Relaxed structures from a DFT study of an adlayer of CH on Al/Co-terminated CoAl(110)

They can include metastable forms and reference structures, such as a clean host or a free molecule. Learned potentials proposed many of the starting structures, and made any amorphous part.

A slab (Al32C9Co32H9), relaxed in rev-vdW-DF2 with the first 32 atoms held:
82
Lattice="9.8332 0 0 -3.2777 9.2708 0 0 0 22.5" pbc="T T F"
Al 0 0 6
Co 2.458 0 6
Al 4.917 0 6
Co 7.375 0 6
Co -0.819 2.318 6
Al 1.639 2.318 6
Co 4.097 2.318 6
Al 6.555 2.318 6
Al -1.639 4.635 6
Co 0.819 4.635 6
Al 3.278 4.635 6
Co 5.736 4.635 6
Co -2.458 6.953 6
Al 0 6.953 6
Co 2.458 6.953 6
Al 4.917 6.953 6
Co 0.819 1.159 8.007
Al 3.278 1.159 8.007
Co 5.736 1.159 8.007
Al 8.194 1.159 8.007
Al 0 3.477 8.007
Co 2.458 3.477 8.007
Al 4.917 3.477 8.007
Co 7.375 3.477 8.007
Co -0.819 5.794 8.007
Al 1.639 5.794 8.007
Co 4.097 5.794 8.007
Al 6.555 5.794 8.007
Al -1.639 8.112 8.007
Co 0.819 8.112 8.007
Al 3.278 8.112 8.007
Co 5.736 8.112 8.007
Al 0.002 0.002 9.947
Al 1.637 2.315 9.947
Al 0.004 6.953 9.947
Al 1.64 9.267 9.947
Al 6.559 2.33 9.997
Al 3.292 4.641 9.997
Al 8.184 4.628 9.997
Al 4.916 6.938 9.997
Co -0.819 2.318 10.088
Co 4.098 2.316 10.052
Co 0.821 4.634 10.081
Co 5.738 4.634 10.06
Co -2.456 6.953 10.052
Co 2.462 6.951 10.088
Co -0.818 9.27 10.052
Co 4.099 9.27 10.081
Co 5.669 1.081 12.042
Co 2.416 3.381 12.042
Co -0.769 5.883 12.042
Co 5.812 8.184 12.042
Co 0.837 1.146 12.053
Al 3.256 1.117 12.126
Al 8.2 1.177 12.113
Al -0.016 3.466 12.113
Al 1.663 5.798 12.113
Al -1.607 8.147 12.127
Co 0.811 8.118 12.053
Al 3.283 8.087 12.112
Al 4.786 3.282 12.209
Co 7.237 3.574 12.186
Co 4.243 5.69 12.185
Al 6.694 5.983 12.208
C 6.776 2.059 13.222
C -1.321 4.513 13.223
C 5.74 4.632 13.212
C 2.97 4.749 13.223
C 4.707 7.205 13.223
C 9.793 0.063 13.262
C 1.562 2.337 13.262
C 0.09 6.924 13.261
C 1.702 9.191 13.261
H 6.632 2.115 14.313
H -1.421 4.63 14.314
H 3.072 4.631 14.313
H 5.74 4.634 14.313
H 4.852 7.148 14.313
H 9.763 0.088 14.363
H 1.527 2.359 14.363
H 0.127 6.901 14.362
H 1.737 9.163 14.363

A slab (Al32C9Co32H9), relaxed in rev-vdW-DF2 with the first 32 atoms held:
82
Lattice="9.8332 0 0 -3.2777 9.2708 0 0 0 22.5" pbc="T T F"
Al 0 0 6
Co 2.458 0 6
Al 4.917 0 6
Co 7.375 0 6
Co -0.819 2.318 6
Al 1.639 2.318 6
Co 4.097 2.318 6
Al 6.555 2.318 6
Al -1.639 4.635 6
Co 0.819 4.635 6
Al 3.278 4.635 6
Co 5.736 4.635 6
Co -2.458 6.953 6
Al 0 6.953 6
Co 2.458 6.953 6
Al 4.917 6.953 6
Co 0.819 1.159 8.007
Al 3.278 1.159 8.007
Co 5.736 1.159 8.007
Al 8.194 1.159 8.007
Al 0 3.477 8.007
Co 2.458 3.477 8.007
Al 4.917 3.477 8.007
Co 7.375 3.477 8.007
Co -0.819 5.794 8.007
Al 1.639 5.794 8.007
Co 4.097 5.794 8.007
Al 6.555 5.794 8.007
Al -1.639 8.112 8.007
Co 0.819 8.112 8.007
Al 3.278 8.112 8.007
Co 5.736 8.112 8.007
Al 4.919 0.003 9.949
Al 1.627 2.312 9.946
Al 0.012 6.959 9.946
Al 6.553 9.267 9.949
Al 6.552 2.331 10
Al 3.289 4.642 9.999
Al 8.183 4.628 9.999
Al 4.92 6.94 10
Co 2.458 0 10.051
Co 7.375 0 10.079
Co 4.09 2.319 10.051
Co 9.003 2.312 10.087
Co 0.819 4.635 10.078
Co 5.736 4.635 10.057
Co -2.452 6.952 10.051
Co 2.469 6.959 10.088
Co 2.344 3.34 12.038
Co -0.705 5.931 12.037
Co 0.82 1.141 12.056
Al 3.245 1.118 12.124
Co 5.657 1.129 12.053
Al 8.204 1.147 12.12
Al -0.073 3.481 12.101
Al 1.711 5.79 12.101
Co 0.818 8.129 12.056
Al 3.268 8.123 12.119
Co 5.814 8.142 12.053
Al -1.607 8.152 12.124
Al 4.705 3.337 12.2
Co 7.16 3.491 12.181
Co 4.311 5.779 12.182
Al 6.766 5.934 12.199
C -1.404 4.552 13.154
C 5.736 4.635 13.207
C 3.041 4.719 13.154
C 9.817 0.024 13.266
C 6.806 2.002 13.271
C 1.467 2.363 13.276
C 0.172 6.908 13.276
C 4.665 7.269 13.271
C 1.656 9.247 13.266
H 3.14 4.615 14.246
H -1.503 4.656 14.246
H 5.737 4.636 14.308
H 9.772 0.065 14.366
H 6.651 2.053 14.361
H 1.433 2.381 14.378
H 0.206 6.889 14.378
H 4.82 7.218 14.361
H 1.701 9.206 14.366

A slab (Al32C10Co32H10), relaxed in rev-vdW-DF2 with the first 32 atoms held:
84
Lattice="9.8332 0 0 -3.2777 9.2708 0 0 0 22.5" pbc="T T F"
Al 0 0 6
Co 2.458 0 6
Al 4.917 0 6
Co 7.375 0 6
Co -0.819 2.318 6
Al 1.639 2.318 6
Co 4.097 2.318 6
Al 6.555 2.318 6
Al -1.639 4.635 6
Co 0.819 4.635 6
Al 3.278 4.635 6
Co 5.736 4.635 6
Co -2.458 6.953 6
Al 0 6.953 6
Co 2.458 6.953 6
Al 4.917 6.953 6
Co 0.819 1.159 8.007
Al 3.278 1.159 8.007
Co 5.736 1.159 8.007
Al 8.194 1.159 8.007
Al 0 3.477 8.007
Co 2.458 3.477 8.007
Al 4.917 3.477 8.007
Co 7.375 3.477 8.007
Co -0.819 5.794 8.007
Al 1.639 5.794 8.007
Co 4.097 5.794 8.007
Al 6.555 5.794 8.007
Al -1.639 8.112 8.007
Co 0.819 8.112 8.007
Al 3.278 8.112 8.007
Co 5.736 8.112 8.007
Al 0.014 0.008 9.978
Al 1.635 2.302 9.978
Co 4.097 2.318 10.041
Al 6.559 2.334 9.978
Al 3.292 4.644 9.978
Al 8.18 4.627 9.978
Al 4.913 6.937 9.978
Co -2.458 6.953 10.041
Al 0.003 6.969 9.978
Al 1.625 9.263 9.978
Co 2.458 0 10.052
Co 7.375 0 10.07
Co -0.82 2.318 10.079
Co 0.82 4.636 10.07
Co 5.736 4.635 10.052
Co 2.458 6.953 10.079
Co 5.745 1.153 12.037
Co 2.449 3.482 12.037
Co -0.81 5.789 12.037
Co 5.727 8.117 12.037
Al 8.215 1.186 12.075
Al -0.021 3.45 12.075
Al 1.66 5.822 12.074
Al 3.257 8.084 12.074
Co 0.93 1.082 12.187
Al 3.368 1.285 12.168
Al 4.827 3.349 12.168
Co 7.265 3.554 12.186
Co 4.208 5.716 12.187
Al 6.646 5.92 12.168
Al -1.729 7.986 12.168
Co 0.709 8.189 12.187
C 9.536 0.143 13.25
C 6.79 2.084 13.25
C -1.342 4.494 13.249
C 1.937 9.128 13.25
C 2.458 0 13.266
C 1.402 2.553 13.251
C 5.735 4.636 13.265
C 2.979 4.778 13.25
C 0.238 6.718 13.25
C 4.679 7.188 13.25
H 9.568 0.084 14.349
H 6.723 2.095 14.348
H 1.468 2.542 14.349
H -1.375 4.554 14.348
H 3.008 4.721 14.349
H 0.171 6.727 14.349
H 4.744 7.179 14.349
H 1.906 9.187 14.349
H 2.458 0.001 14.363
H 5.736 4.635 14.362
